Relaxed structures from a DFT study of F on Se's site beside a vacancy of Se in the same plane in free-standing monolayer 2H-WSe2

They can include metastable forms and reference structures, such as a clean host or a free molecule. Learned potentials proposed many of the starting structures, and made any amorphous part.

A slab (FSe70W36, charge -1), relaxed in r2SCAN+rVV10:
107
Lattice="19.7951 0 0 -9.8975 17.143 0 0 0 19" pbc="T T F"
Se -1.744 4.829 7.616
Se 0.004 1.811 7.772
Se 3.309 1.905 7.929
Se 16.591 1.962 7.899
Se 1.58 4.726 7.933
Se 14.819 4.8 7.905
Se 0.003 7.636 7.877
Se -3.347 7.674 7.86
Se -1.643 10.526 7.934
Se -8.231 16.132 7.925
Se 6.606 1.917 8.014
Se 9.914 1.923 8.029
Se 13.234 1.929 7.985
Se 4.89 4.759 8.041
Se 11.526 4.77 8.014
Se 3.272 7.567 8.036
Se 9.863 7.609 8.047
Se 13.158 7.629 7.981
Se -4.965 10.493 7.966
Se 1.665 10.48 7.999
Se 11.524 10.465 8.016
Se -6.594 13.316 7.983
Se 3.326 13.345 8.032
Se 6.598 13.315 8.037
Se 9.886 13.3 8.008
Se -3.285 13.355 7.977
Se 0.03 13.361 7.999
Se 8.272 16.148 7.953
Se -4.927 16.191 7.974
Se -1.623 16.212 8.006
Se 1.688 16.215 8.021
Se 5.003 16.22 8.008
Se 8.216 4.766 8.055
Se 6.563 7.597 8.067
Se 4.936 10.449 8.054
Se 8.223 10.451 8.052
W -1.419 3.093 9.332
W -3.203 5.75 9.438
W 1.533 2.729 9.516
W -0.281 5.687 9.455
W -1.668 8.575 9.539
W 16.605 0.063 9.613
W 14.938 2.925 9.573
W 13.211 5.731 9.635
W 1.6 8.545 9.637
W -4.95 8.572 9.608
W -3.297 11.436 9.622
W -0.001 11.434 9.64
W -8.241 14.273 9.643
W -4.945 14.286 9.641
W -9.857 17.117 9.557
W -6.616 17.139 9.602
W 6.602 0.003 9.661
W 9.924 0.015 9.681
W 13.256 0.04 9.667
W 4.918 2.836 9.665
W 8.247 2.853 9.699
W 11.591 2.87 9.675
W 3.176 5.645 9.676
W 6.544 5.69 9.722
W 9.89 5.706 9.707
W 4.9 8.538 9.718
W 8.222 8.555 9.723
W 11.539 8.567 9.682
W 3.289 11.43 9.694
W 6.586 11.418 9.714
W 9.889 11.416 9.693
W 13.198 11.421 9.656
W -1.637 14.297 9.655
W 1.673 14.305 9.68
W 4.977 14.318 9.69
W 8.263 14.29 9.674
F 0.199 1.641 10.854
Se 16.846 2.15 11.121
Se 1.258 4.608 11.195
Se 15.013 4.814 11.21
Se -0.121 7.509 11.213
Se -3.24 7.552 11.211
Se 3.187 1.901 11.257
Se 6.573 1.892 11.34
Se 9.935 1.916 11.346
Se 13.326 1.967 11.298
Se 11.597 4.768 11.34
Se 3.191 7.551 11.338
Se 13.231 7.617 11.311
Se -1.659 10.439 11.262
Se 1.609 10.445 11.32
Se -4.925 10.456 11.295
Se 11.56 10.473 11.343
Se -6.588 13.332 11.311
Se -3.295 13.329 11.302
Se 0.005 13.332 11.32
Se 9.913 13.341 11.336
Se 3.315 13.356 11.349
Se -8.251 16.2 11.276
Se -4.974 16.199 11.295
Se -1.641 16.195 11.327
Se 1.7 16.223 11.334
Se 5.048 16.28 11.312
Se 8.312 16.257 11.29
Se 4.837 4.72 11.352
Se 8.228 4.748 11.371
Se 6.553 7.595 11.385
Se 9.9 7.61 11.368
Se 4.915 10.461 11.371
Se 8.241 10.471 11.375
Se 6.612 13.355 11.355

A slab (FSe70W36, charge -1, net moment 2 μB), relaxed in r2SCAN+rVV10:
107
Lattice="19.7951 0 0 -9.8975 17.143 0 0 0 19" pbc="T T F"
Se -1.646 4.861 7.609
Se 16.457 1.889 7.817
Se -0.068 1.918 7.906
Se 1.65 4.733 7.93
Se 14.829 4.785 7.909
Se -3.325 7.623 7.909
Se 0.03 7.65 7.893
Se 3.281 1.923 7.976
Se 6.59 1.916 8.027
Se 9.887 1.914 8.032
Se 13.172 1.904 7.975
Se 4.926 4.766 8.043
Se 11.53 4.769 8.016
Se 3.303 7.596 8.031
Se 13.175 7.626 7.996
Se -4.956 10.483 7.989
Se -1.645 10.504 7.962
Se 1.669 10.484 8.013
Se 11.534 10.473 8.036
Se -6.6 13.326 8.011
Se -3.296 13.346 8.003
Se 0.014 13.347 8.016
Se 3.316 13.339 8.042
Se 9.889 13.322 8.035
Se -8.252 16.171 7.966
Se -4.945 16.195 8.002
Se -1.644 16.202 8.02
Se 1.658 16.196 8.023
Se 4.975 16.197 8.018
Se 8.278 16.18 7.984
Se 8.229 4.769 8.056
Se 6.586 7.613 8.068
Se 9.879 7.618 8.054
Se 4.951 10.469 8.062
Se 8.237 10.469 8.064
Se 6.606 13.332 8.05
W 17.983 3.077 9.34
W -3.171 5.626 9.469
W -0.124 5.693 9.451
W 0.028 0.021 9.6
W 3.274 0.009 9.64
W 16.561 0.073 9.623
W 1.559 2.826 9.575
W 14.887 2.859 9.567
W 13.221 5.716 9.64
W -4.941 8.559 9.629
W -1.646 8.55 9.566
W 1.628 8.552 9.649
W -3.296 11.424 9.649
W 6.592 0.006 9.68
W 9.904 0.006 9.688
W 13.217 0.026 9.667
W 4.918 2.85 9.683
W 8.236 2.856 9.705
W 11.562 2.863 9.675
W 3.225 5.678 9.678
W 6.569 5.705 9.725
W 9.899 5.709 9.71
W 4.927 8.556 9.721
W 8.238 8.566 9.73
W 11.552 8.566 9.695
W -6.59 11.423 9.679
W -0.002 11.424 9.66
W 3.294 11.431 9.706
W 6.597 11.434 9.726
W 9.897 11.428 9.712
W -8.243 14.293 9.673
W -4.95 14.288 9.668
W -1.647 14.29 9.675
W 1.659 14.295 9.691
W 4.966 14.307 9.702
W 8.258 14.314 9.696
F 0.224 1.706 10.862
Se 16.691 2.087 11.225
Se 1.381 4.693 11.239
Se 15 4.754 11.221
Se -3.232 7.49 11.206
Se -0.081 7.501 11.226
Se 3.197 1.922 11.292
Se 13.274 1.945 11.303
Se 11.599 4.763 11.34
Se 3.232 7.579 11.346
Se 13.241 7.601 11.323
Se -4.921 10.444 11.319
Se -1.654 10.42 11.285
Se 1.618 10.445 11.336
Se -6.592 13.335 11.337
Se -3.299 13.322 11.327
Se -0.003 13.323 11.337
Se -8.262 16.221 11.31
Se -4.977 16.204 11.323
Se -1.652 16.192 11.344
Se 1.677 16.212 11.344
Se 5.014 16.268 11.315
Se 8.293 16.29 11.309
Se 6.569 1.9 11.355
Se 9.915 1.911 11.351
Se 4.872 4.741 11.361
Se 8.24 4.754 11.376
Se 6.575 7.608 11.391
Se 9.911 7.612 11.376
Se 4.93 10.473 11.38
Se 8.25 10.481 11.388
Se 11.566 10.473 11.359
Se 3.306 13.351 11.363
Se 6.611 13.367 11.372
Se 9.908 13.356 11.356

A slab (FSe70W36, charge -1, net moment 2 μB), relaxed in r2SCAN+rVV10:
107
Lattice="19.7951 0 0 -9.8975 17.143 0 0 0 19" pbc="T T F"
Se -1.7 4.754 7.677
Se 0.003 1.886 7.776
Se 3.356 1.89 7.818
Se 1.662 4.821 7.766
Se 6.626 1.907 7.936
Se 13.216 1.91 7.946
Se 16.555 1.94 7.889
Se 4.945 4.776 7.939
Se 14.823 4.768 7.873
Se -3.325 7.635 7.856
Se -0.006 7.597 7.875
Se 3.302 7.622 7.947
Se 13.178 7.625 7.947
Se -4.959 10.483 7.95
Se -1.647 10.486 7.926
Se -8.278 16.172 7.907
Se -4.94 16.181 7.931
Se 8.257 16.175 7.924
Se 9.913 1.91 7.97
Se 8.247 4.768 7.978
Se 11.542 4.766 7.964
Se 6.593 7.622 7.986
Se 9.886 7.62 7.989
Se 1.653 10.472 7.955
Se 4.947 10.473 7.994
Se 8.239 10.473 7.999
Se 11.536 10.477 7.981
Se -6.608 13.331 7.962
Se -3.295 13.335 7.953
Se 0.013 13.338 7.966
Se 3.311 13.335 7.986
Se 6.597 13.33 7.988
Se 9.889 13.324 7.976
Se -1.633 16.191 7.958
Se 1.668 16.196 7.974
Se 4.971 16.204 7.962
W 1.648 2.907 9.349
W -1.514 2.989 9.425
W -0.089 5.547 9.419
W -3.234 5.687 9.437
W -0.014 0.043 9.536
W 3.268 0.014 9.547
W -1.666 8.534 9.537
W 6.598 0.007 9.603
W 9.909 0.004 9.631
W 13.226 0.02 9.626
W 16.551 0.046 9.583
W 4.936 2.847 9.563
W 8.249 2.855 9.628
W 11.574 2.862 9.625
W 14.902 2.894 9.56
W 3.231 5.688 9.568
W 6.58 5.708 9.634
W 9.902 5.71 9.644
W 13.22 5.718 9.598
W 1.627 8.536 9.585
W -4.94 8.555 9.587
W 4.93 8.555 9.644
W 11.549 8.57 9.64
W -6.598 11.43 9.63
W -3.296 11.421 9.607
W -0.002 11.415 9.613
W 3.286 11.421 9.645
W -8.257 14.306 9.62
W -4.951 14.289 9.612
W -1.647 14.286 9.622
W 1.658 14.291 9.639
W 4.961 14.307 9.645
W 8.253 14.303 9.634
W 8.238 8.567 9.659
W 6.593 11.431 9.661
W 9.895 11.431 9.653
F -0.182 1.781 10.791
Se 3.17 1.947 11.147
Se -0.07 7.434 11.149
Se 16.7 2.073 11.168
Se 1.442 4.623 11.171
Se 4.876 4.735 11.247
Se 14.982 4.784 11.204
Se -3.247 7.514 11.194
Se -1.651 10.415 11.245
Se -4.985 16.221 11.244
Se -8.28 16.268 11.235
Se 6.562 1.908 11.266
Se 9.914 1.912 11.29
Se 13.274 1.942 11.264
Se 8.235 4.754 11.299
Se 11.589 4.764 11.288
Se 3.237 7.563 11.267
Se 6.574 7.6 11.313
Se 9.904 7.612 11.312
Se 13.228 7.608 11.275
Se -4.93 10.449 11.272
Se 1.618 10.425 11.28
Se 4.928 10.462 11.313
Se 8.245 10.477 11.323
Se 11.558 10.477 11.306
Se -3.302 13.327 11.277
Se -0.003 13.32 11.286
Se 3.304 13.339 11.305
Se -6.601 13.352 11.283
Se 6.606 13.356 11.31
Se 9.903 13.357 11.301
Se -1.658 16.197 11.281
Se 1.673 16.207 11.293
Se 5.007 16.252 11.28
Se 8.283 16.26 11.257

A slab (FSe70W36, charge -1), relaxed in HSE06:
107
Lattice="19.7233 0 0 -9.8616 17.0809 0 0 0 19" pbc="T T F"
Se -1.741 4.823 7.622
Se 0.007 1.804 7.797
Se 3.294 1.895 7.942
Se 16.529 1.955 7.897
Se 14.762 4.787 7.903
Se 0.005 7.614 7.871
Se -3.339 7.65 7.857
Se -1.637 10.494 7.929
Se -8.201 16.075 7.939
Se 6.579 1.911 8.018
Se 9.877 1.918 8.028
Se 13.185 1.924 7.984
Se 1.565 4.697 7.951
Se 4.868 4.741 8.045
Se 11.482 4.755 8.012
Se 3.259 7.536 8.037
Se 9.825 7.583 8.045
Se 13.108 7.604 7.98
Se 1.661 10.442 7.998
Se 11.48 10.429 8.016
Se -4.948 10.457 7.964
Se -6.569 13.268 7.984
Se -3.272 13.309 7.975
Se 0.031 13.315 7.996
Se 3.317 13.298 8.031
Se 6.576 13.268 8.039
Se 9.85 13.253 8.011
Se -4.909 16.132 7.978
Se 8.249 16.092 7.964
Se -1.616 16.155 8.005
Se 1.684 16.159 8.019
Se 4.99 16.163 8.012
Se 8.183 4.75 8.054
Se 6.537 7.57 8.066
Se 4.919 10.411 8.053
Se 8.192 10.414 8.051
W -1.429 3.084 9.327
W -3.198 5.737 9.435
W 1.534 2.705 9.539
W -0.282 5.689 9.451
W -1.662 8.55 9.53
W 16.548 0.064 9.617
W 14.884 2.918 9.567
W 13.161 5.714 9.63
W -4.934 8.543 9.604
W 1.595 8.514 9.633
W -3.285 11.396 9.616
W -0.001 11.395 9.633
W -8.208 14.216 9.645
W -4.925 14.233 9.639
W -9.818 17.052 9.576
W -6.586 17.073 9.611
W 6.58 0.002 9.66
W 9.889 0.016 9.676
W 13.209 0.042 9.663
W 4.899 2.827 9.668
W 8.218 2.845 9.695
W 11.548 2.862 9.669
W 3.163 5.627 9.678
W 6.519 5.671 9.719
W 9.852 5.687 9.702
W 4.882 8.508 9.714
W 8.191 8.524 9.719
W 11.495 8.537 9.678
W 3.279 11.389 9.689
W 6.561 11.376 9.711
W 9.852 11.375 9.691
W 13.15 11.38 9.652
W -1.629 14.246 9.65
W 8.234 14.237 9.676
W 1.669 14.255 9.674
W 4.96 14.265 9.687
F 0.241 1.607 10.89
Se 16.777 2.144 11.119
Se 1.249 4.602 11.187
Se 14.954 4.801 11.202
Se -3.228 7.531 11.202
Se -0.126 7.493 11.209
Se 3.191 1.887 11.269
Se 6.553 1.886 11.335
Se 9.9 1.91 11.337
Se 13.277 1.964 11.288
Se 4.82 4.706 11.35
Se 11.553 4.753 11.331
Se 3.179 7.528 11.333
Se 13.181 7.591 11.303
Se -4.906 10.419 11.286
Se -1.653 10.404 11.252
Se 1.602 10.409 11.31
Se 11.518 10.435 11.335
Se -6.56 13.279 11.307
Se -3.279 13.279 11.294
Se 0.007 13.284 11.31
Se 3.303 13.308 11.341
Se 9.877 13.289 11.333
Se -8.212 16.127 11.28
Se -4.948 16.135 11.295
Se -1.631 16.136 11.32
Se 1.695 16.166 11.326
Se 5.028 16.22 11.306
Se 8.278 16.192 11.294
Se 8.197 4.733 11.364
Se 6.529 7.569 11.378
Se 9.863 7.584 11.36
Se 4.896 10.423 11.364
Se 8.21 10.433 11.369
Se 6.587 13.304 11.351

A slab (FSe70W36, charge -1, net moment 2 μB), relaxed in HSE06:
107
Lattice="19.7233 0 0 -9.8616 17.0809 0 0 0 19" pbc="T T F"
Se -1.646 4.779 7.688
Se 1.683 4.739 7.845
Se -8.163 16.081 7.841
Se -0.057 1.904 7.897
Se 3.25 1.929 7.938
Se 13.146 1.903 7.948
Se 16.486 1.95 7.895
Se 14.778 4.757 7.888
Se -3.303 7.568 7.89
Se 0.015 7.609 7.854
Se 3.3 7.592 7.946
Se -4.928 10.425 7.947
Se -1.642 10.446 7.924
Se 1.654 10.45 7.945
Se -6.557 13.258 7.943
Se 9.857 13.268 7.95
Se 8.177 16.095 7.859
Se 6.557 1.91 7.983
Se 9.853 1.906 7.987
Se 4.93 4.744 7.975
Se 8.212 4.745 7.997
Se 11.5 4.748 7.976
Se 6.575 7.584 7.989
Se 9.855 7.584 7.99
Se 13.14 7.588 7.957
Se 4.933 10.438 7.979
Se 8.213 10.427 7.981
Se 11.505 10.425 7.97
Se -3.28 13.288 7.954
Se 0.006 13.297 7.964
Se 3.294 13.297 7.973
Se 6.564 13.274 7.961
Se -4.923 16.14 7.955
Se -1.642 16.143 7.975
Se 1.648 16.142 7.975
Se 4.948 16.157 7.964
W -0.033 5.622 9.411
W 9.878 16.993 9.429
W 1.551 2.899 9.535
W -1.665 3.079 9.494
W -3.208 5.583 9.469
W -1.644 8.506 9.537
W 3.249 0.009 9.575
W 6.566 0.006 9.63
W 9.864 0.004 9.639
W 13.165 0.02 9.622
W 16.494 0.059 9.578
W 4.885 2.847 9.63
W 11.519 2.852 9.631
W 14.832 2.869 9.564
W 3.248 5.689 9.598
W 13.176 5.691 9.61
W 1.634 8.527 9.576
W 4.922 8.535 9.634
W 11.512 8.532 9.636
W 14.805 8.514 9.592
W -6.562 11.374 9.618
W -3.281 11.375 9.602
W -0.001 11.379 9.603
W 3.282 11.39 9.628
W 6.574 11.392 9.638
W 9.863 11.382 9.626
W -8.202 14.236 9.579
W -4.933 14.23 9.609
W -1.644 14.235 9.624
W 1.649 14.242 9.631
W 4.945 14.252 9.625
W 8.211 14.253 9.592
W 8.203 2.848 9.651
W 6.559 5.69 9.652
W 9.866 5.689 9.652
W 8.214 8.537 9.65
F -0.163 2.472 10.818
Se 3.15 1.913 11.231
Se 16.564 2.041 11.215
Se 1.5 4.743 11.208
Se 14.915 4.737 11.226
Se -3.226 7.461 11.181
Se -0.048 7.464 11.158
Se -1.641 10.381 11.237
Se -8.267 16.174 11.211
Se 8.285 16.22 11.212
Se 6.532 1.899 11.296
Se 9.87 1.903 11.297
Se 13.207 1.926 11.263
Se 4.871 4.743 11.287
Se 8.21 4.743 11.312
Se 11.545 4.746 11.292
Se 3.245 7.58 11.265
Se 6.557 7.591 11.308
Se 9.87 7.591 11.307
Se 13.183 7.579 11.277
Se -4.907 10.405 11.267
Se 1.624 10.408 11.264
Se 4.921 10.44 11.292
Se 8.221 10.448 11.3
Se 11.516 10.44 11.287
Se -6.58 13.288 11.265
Se -3.292 13.272 11.271
Se -0.001 13.271 11.277
Se 3.298 13.297 11.287
Se 6.592 13.314 11.283
Se 9.867 13.311 11.251
Se -4.972 16.143 11.257
Se -1.651 16.131 11.291
Se 1.664 16.144 11.29
Se 4.99 16.187 11.258

A slab (FSe70W36, charge -1), relaxed in HSE06:
107
Lattice="19.7233 0 0 -9.8616 17.0809 0 0 0 19" pbc="T T F"
Se -1.647 4.779 7.686
Se 1.685 4.738 7.843
Se -8.161 16.081 7.842
Se -0.06 1.903 7.899
Se 3.25 1.927 7.938
Se 13.145 1.903 7.949
Se 16.484 1.95 7.895
Se 14.777 4.757 7.888
Se -3.303 7.569 7.89
Se 0.016 7.61 7.853
Se 3.301 7.593 7.946
Se -4.927 10.425 7.949
Se -1.642 10.447 7.925
Se 1.654 10.451 7.946
Se -6.556 13.258 7.944
Se 8.177 16.095 7.86
Se 6.558 1.909 7.984
Se 9.853 1.906 7.989
Se 4.931 4.744 7.976
Se 8.212 4.745 7.998
Se 11.499 4.748 7.977
Se 6.575 7.585 7.99
Se 9.855 7.584 7.992
Se 13.139 7.588 7.958
Se 4.933 10.439 7.981
Se 8.213 10.428 7.984
Se 11.505 10.425 7.972
Se -3.28 13.288 7.956
Se 0.007 13.297 7.966
Se 3.295 13.298 7.975
Se 6.564 13.274 7.963
Se 9.857 13.268 7.952
Se -4.922 16.139 7.957
Se -1.641 16.142 7.977
Se 1.648 16.142 7.977
Se 4.949 16.157 7.967
W -0.031 5.622 9.408
W 9.878 16.99 9.43
W 1.55 2.898 9.534
W -1.67 3.081 9.493
W -3.209 5.584 9.469
W -1.644 8.507 9.536
W 3.25 0.009 9.576
W 6.566 0.006 9.632
W 9.864 0.004 9.641
W 13.165 0.02 9.624
W 16.495 0.061 9.581
W 4.885 2.846 9.631
W 11.519 2.852 9.633
W 14.831 2.87 9.565
W 3.249 5.69 9.598
W 13.175 5.692 9.611
W 1.635 8.527 9.576
W 4.922 8.536 9.636
W 11.512 8.533 9.638
W 14.804 8.514 9.593
W -6.562 11.374 9.62
W -3.28 11.375 9.604
W -0.001 11.379 9.604
W 3.283 11.391 9.63
W 6.575 11.392 9.641
W 9.864 11.382 9.629
W -8.202 14.236 9.58
W -4.933 14.229 9.611
W -1.644 14.235 9.626
W 1.65 14.242 9.633
W 4.946 14.252 9.628
W 8.211 14.254 9.594
W 8.203 2.848 9.652
W 6.559 5.69 9.653
W 9.865 5.689 9.654
W 8.214 8.537 9.653
F -0.163 2.471 10.814
Se 3.15 1.914 11.231
Se 16.562 2.042 11.217
Se 1.499 4.743 11.207
Se 14.914 4.738 11.226
Se -3.225 7.461 11.18
Se -0.047 7.463 11.157
Se -1.641 10.38 11.238
Se -8.267 16.173 11.212
Se 8.286 16.22 11.215
Se 6.532 1.9 11.298
Se 9.87 1.903 11.299
Se 13.206 1.927 11.265
Se 4.87 4.742 11.288
Se 8.209 4.743 11.314
Se 11.545 4.746 11.294
Se 3.245 7.58 11.265
Se 6.557 7.591 11.31
Se 9.87 7.591 11.309
Se 13.183 7.579 11.279
Se -4.906 10.405 11.268
Se 1.624 10.407 11.265
Se 4.921 10.44 11.295
Se 8.222 10.448 11.303
Se 11.516 10.44 11.29
Se -6.58 13.288 11.267
Se -3.292 13.272 11.273
Se -0.001 13.27 11.279
Se 3.298 13.297 11.289
Se 6.593 13.314 11.286
Se 9.868 13.312 11.253
Se -4.972 16.143 11.259
Se -1.651 16.13 11.293
Se 1.664 16.144 11.292
Se 4.991 16.188 11.26

A slab (FSe70W36, charge -2, net moment 1 μB), relaxed in r2SCAN+rVV10:
107
Lattice="19.7951 0 0 -9.8975 17.143 0 0 0 19" pbc="T T F"
Se -1.651 4.859 7.592
Se 1.685 4.851 7.586
Se -3.332 7.653 7.843
Se 0 7.678 7.79
Se 3.333 7.66 7.836
Se 4.995 4.742 7.857
Se 14.809 4.744 7.861
Se 6.613 7.625 7.949
Se -1.657 10.517 7.926
Se 1.656 10.517 7.928
Se 3.208 1.911 7.985
Se 6.582 1.889 7.981
Se 9.898 1.898 8
Se 13.212 1.889 7.982
Se 16.589 1.911 7.999
Se 8.259 4.749 7.971
Se 11.541 4.75 7.971
Se 9.898 7.614 7.983
Se 13.183 7.625 7.951
Se -4.956 10.501 7.968
Se 4.957 10.501 7.97
Se 8.251 10.484 8.004
Se 11.545 10.484 8.004
Se -6.601 13.345 8.028
Se 6.601 13.345 8.029
Se 9.898 13.338 8.042
Se -3.314 13.364 8.009
Se 0 13.364 7.996
Se 3.314 13.364 8.009
Se -5 16.219 8.048
Se -1.662 16.201 8.016
Se 1.662 16.201 8.018
Se -8.284 16.198 8.056
Se 5 16.219 8.051
Se 8.282 16.196 8.058
Se -0.014 1.991 8.176
W 0.026 5.569 9.286
W -3.245 5.646 9.393
W 3.26 5.664 9.389
W 1.668 3.303 9.529
W -1.657 8.546 9.506
W 1.654 8.542 9.505
W 4.894 2.873 9.59
W 8.23 2.859 9.647
W 11.565 2.858 9.648
W 14.896 2.873 9.595
W -1.704 3.325 9.552
W 6.577 5.709 9.595
W 9.899 5.705 9.642
W 13.222 5.709 9.597
W -4.938 8.56 9.586
W 4.937 8.558 9.585
W 8.243 8.56 9.643
W 11.553 8.56 9.644
W -3.29 11.424 9.634
W -0.001 11.419 9.612
W 3.291 11.425 9.634
W 3.233 0.029 9.715
W 6.582 0.018 9.677
W 9.897 0.004 9.674
W 13.212 0.018 9.679
W 16.561 0.024 9.72
W -6.587 11.418 9.667
W 6.589 11.417 9.667
W 9.898 11.414 9.681
W -8.237 14.279 9.709
W -4.955 14.296 9.693
W -1.653 14.292 9.672
W 1.653 14.292 9.673
W 4.954 14.296 9.695
W 8.238 14.278 9.71
W 9.897 17.059 9.784
Se -0.001 7.409 11.055
Se -3.226 7.486 11.15
F -0.002 1.271 11.216
Se 4.815 4.784 11.201
Se 14.985 4.783 11.208
Se 3.225 7.492 11.152
Se -1.633 10.393 11.246
Se 1.632 10.392 11.244
Se 9.897 1.926 11.315
Se 6.533 1.952 11.299
Se 13.258 1.951 11.302
Se 3.113 2.089 11.256
Se 16.668 2.084 11.271
Se -0.004 3.998 11.314
Se 8.213 4.771 11.291
Se 11.586 4.772 11.292
Se 6.559 7.598 11.272
Se 9.898 7.605 11.307
Se 13.237 7.599 11.273
Se -4.913 10.428 11.296
Se 4.914 10.427 11.295
Se 8.236 10.448 11.328
Se 11.561 10.448 11.327
Se -3.291 13.312 11.329
Se -0.001 13.302 11.314
Se 3.291 13.312 11.33
Se -1.658 16.202 11.337
Se 1.657 16.201 11.337
Se -6.581 13.304 11.354
Se 6.581 13.303 11.355
Se 9.899 13.306 11.359
Se -8.221 16.148 11.412
Se 8.223 16.145 11.414
Se -4.969 16.228 11.351
Se 4.967 16.226 11.354

A slab (FSe70W36, charge -2, net moment 1 μB), relaxed in r2SCAN+rVV10:
107
Lattice="19.7951 0 0 -9.8975 17.143 0 0 0 19" pbc="T T F"
Se -1.668 4.821 7.664
Se 1.727 4.757 7.814
Se -0.072 1.937 7.944
Se 3.276 1.922 7.935
Se 16.545 1.966 7.927
Se 14.804 4.771 7.898
Se -3.328 7.599 7.903
Se 0.015 7.617 7.872
Se -1.647 10.475 7.939
Se -8.192 16.141 7.859
Se 8.218 16.176 7.895
Se 6.587 1.91 7.995
Se 9.888 1.908 8.005
Se 13.187 1.905 7.964
Se 4.96 4.758 7.984
Se 8.243 4.761 8.016
Se 11.532 4.763 7.993
Se 3.318 7.623 7.954
Se 6.601 7.615 8.008
Se 9.888 7.614 8.014
Se 13.179 7.621 7.975
Se -4.948 10.467 7.966
Se 1.66 10.487 7.957
Se 4.953 10.482 8.003
Se 8.242 10.472 8.009
Se 11.544 10.469 7.997
Se -6.581 13.308 7.967
Se -3.289 13.33 7.974
Se 0.008 13.34 7.985
Se 3.309 13.346 7.998
Se 6.592 13.334 7.991
Se 9.891 13.325 7.98
Se -4.932 16.189 7.971
Se -1.643 16.194 7.993
Se 1.655 16.196 7.996
Se 4.968 16.219 7.99
W 0.01 5.559 9.382
W 1.59 2.931 9.521
W 16.548 5.582 9.474
W -1.66 8.527 9.547
W -9.852 17.072 9.458
W 6.596 0.002 9.65
W 13.21 0.019 9.648
W 16.548 0.069 9.608
W 4.907 2.846 9.64
W 14.866 2.88 9.585
W -1.735 3.191 9.551
W 3.267 5.705 9.6
W 13.21 5.713 9.629
W 1.644 8.557 9.583
W 14.85 8.551 9.611
W -6.584 11.417 9.645
W -3.289 11.411 9.625
W 0 11.412 9.623
W -8.228 14.295 9.608
W -4.944 14.277 9.632
W -1.648 14.282 9.647
W 8.243 14.319 9.625
W -6.63 17.141 9.59
W 9.9 -0.001 9.662
W 8.232 2.853 9.671
W 11.556 2.859 9.654
W 6.584 5.709 9.671
W 9.899 5.709 9.676
W 4.941 8.566 9.654
W 8.241 8.57 9.678
W 11.549 8.566 9.662
W 3.289 11.429 9.652
W 6.598 11.44 9.669
W 9.899 11.43 9.658
W 1.655 14.29 9.657
W 4.961 14.307 9.656
F -0.226 2.558 10.836
Se -0.046 7.433 11.131
Se 3.155 1.92 11.24
Se 1.524 4.743 11.24
Se -3.245 7.472 11.192
Se -8.284 16.239 11.245
Se 8.326 16.309 11.239
Se 6.553 1.903 11.318
Se 9.903 1.906 11.323
Se 13.245 1.932 11.292
Se 16.605 2.062 11.261
Se 4.886 4.752 11.3
Se 8.236 4.757 11.336
Se 11.581 4.76 11.319
Se 14.953 4.753 11.254
Se 3.253 7.599 11.277
Se 6.577 7.615 11.334
Se 9.903 7.618 11.336
Se 13.227 7.608 11.302
Se -4.921 10.443 11.296
Se -1.643 10.401 11.258
Se 1.624 10.431 11.289
Se 4.935 10.477 11.319
Se 8.25 10.488 11.332
Se 11.559 10.481 11.319
Se -6.599 13.339 11.295
Se -3.299 13.313 11.299
Se -0.002 13.31 11.303
Se 3.307 13.341 11.317
Se 6.617 13.371 11.317
Se 9.905 13.369 11.285
Se -4.984 16.201 11.28
Se -1.656 16.185 11.317
Se 1.668 16.199 11.319
Se 5.005 16.25 11.291
